Relaxed point defects in Bi3V16O32 (P1)

Each is one defect in a periodic cell, named by the atoms that it adds and removes. Nearby atoms may have rearranged, and its site needn't be the most stable one. Unless it was free, the lattice is the bulk crystal's, which may come from another functional.

One O vacancy (Bi6O63V32, net moment 48 μB), relaxed in r2SCAN+U:
101
Lattice="-6.1433 -8.2838 0.0254 -17.7308 -14.6442 -9.8882 8.0297 -8.2893 0.0371" pbc="T T T"
Bi -16.709 -22.883 -9.791
Bi -9.752 -22.844 -9.795
V -18.508 -18.331 -9.785
V -17.581 -26.671 -9.687
O -14.304 -25.648 -9.507
O -21.417 -22.921 -9.469
O -14.384 -22.874 -9.483
O -15.214 -17.359 -9.534
O -13.508 -28.22 -9.392
O -14.453 -19.989 -9.425
O -16.091 -27.351 -8.868
O -17.016 -19.002 -8.865
O -17.883 -16.549 -8.865
O -16.936 -24.895 -8.806
O -12.488 -24.072 -8.18
O -12.643 -21.305 -8.177
O -13.378 -15.821 -8.228
O -11.486 -26.684 -8.093
O -12.495 -18.484 -8.133
O -13.924 -13.035 -8.035
V -16.334 -17.483 -7.876
V -9.244 -17.522 -7.849
V -13.789 -19.806 -7.578
V -6.576 -19.595 -7.629
V -14.607 -14.668 -7.585
V -13.765 -22.741 -7.497
V -11.165 -24.964 -7.213
V -12.096 -16.826 -7.227
O -8.853 -15.843 -6.974
O -16.002 -15.655 -7.027
O -14.901 -21.252 -6.893
O -8.017 -18.641 -6.899
O -15.04 -18.445 -6.922
O -10.573 -17.709 -6.253
O -3.471 -17.634 -6.256
O -10.504 -23.47 -6.198
O -11.415 -15.244 -6.234
O -6.94 -14.29 -5.678
O -14.102 -14.244 -5.75
O -13.147 -19.681 -5.586
O -6.098 -19.714 -5.644
O -13.235 -16.91 -5.596
O -6.158 -16.927 -5.603
V -9.921 -15.912 -5.391
Bi -10.851 -19.719 -5.271
V -2.858 -15.899 -5.31
Bi -11.67 -11.403 -5.323
V -8.24 -9.87 -5.162
V -7.299 -18.191 -5.109
V -8.273 -12.921 -5.074
V -7.226 -21.242 -4.916
V -12.751 -15.179 -4.758
V -5.703 -15.149 -4.762
O -8.474 -19.683 -4.462
O -8.655 -16.918 -4.455
O -1.552 -16.844 -4.509
O -9.503 -14.254 -4.52
O -2.467 -14.186 -4.522
O -9.499 -11.335 -4.502
O -4.12 -16.035 -3.789
O -12.067 -13.474 -3.828
O -5.022 -13.531 -3.812
O -5.047 -7.762 -3.791
O -6.745 -18.131 -3.2
O -7.596 -12.671 -3.182
O -0.491 -12.668 -3.171
O -7.711 -9.809 -3.217
O -6.688 -15.289 -3.099
O 0.395 -15.278 -3.108
V -4.41 -6.047 -2.929
V -3.471 -14.336 -2.845
V -1.835 -8.297 -2.672
Bi -4.428 -18.127 -2.575
V -0.878 -16.585 -2.624
V -8.913 -11.297 -2.563
V -1.807 -11.33 -2.562
Bi -5.353 -9.776 -2.617
V -6.354 -13.57 -2.314
V 0.789 -13.571 -2.302
O -3.096 -12.635 -2.078
O -4.03 -4.328 -2.121
O -2.113 -18.049 -1.968
O -2.203 -15.258 -1.998
O -3.059 -9.792 -2.023
O -3.155 -6.925 -1.982
O -5.667 -11.871 -1.413
O 1.441 -11.855 -1.405
O 1.358 -6.104 -1.377
O 2.313 -14.379 -1.347
O -1.118 -11.018 -0.765
O -2.088 -2.721 -0.757
O -0.292 -16.555 -0.663
O -0.282 -13.67 -0.67
O -1.287 -8.274 -0.721
O -1.201 -5.4 -0.629
V 2.982 -12.749 -0.448
V 2.041 -4.48 -0.446
V -2.53 -6.713 -0.166
V -2.479 -9.767 -0.147
V 4.573 -9.736 -0.059
V 4.622 -6.697 -0.134
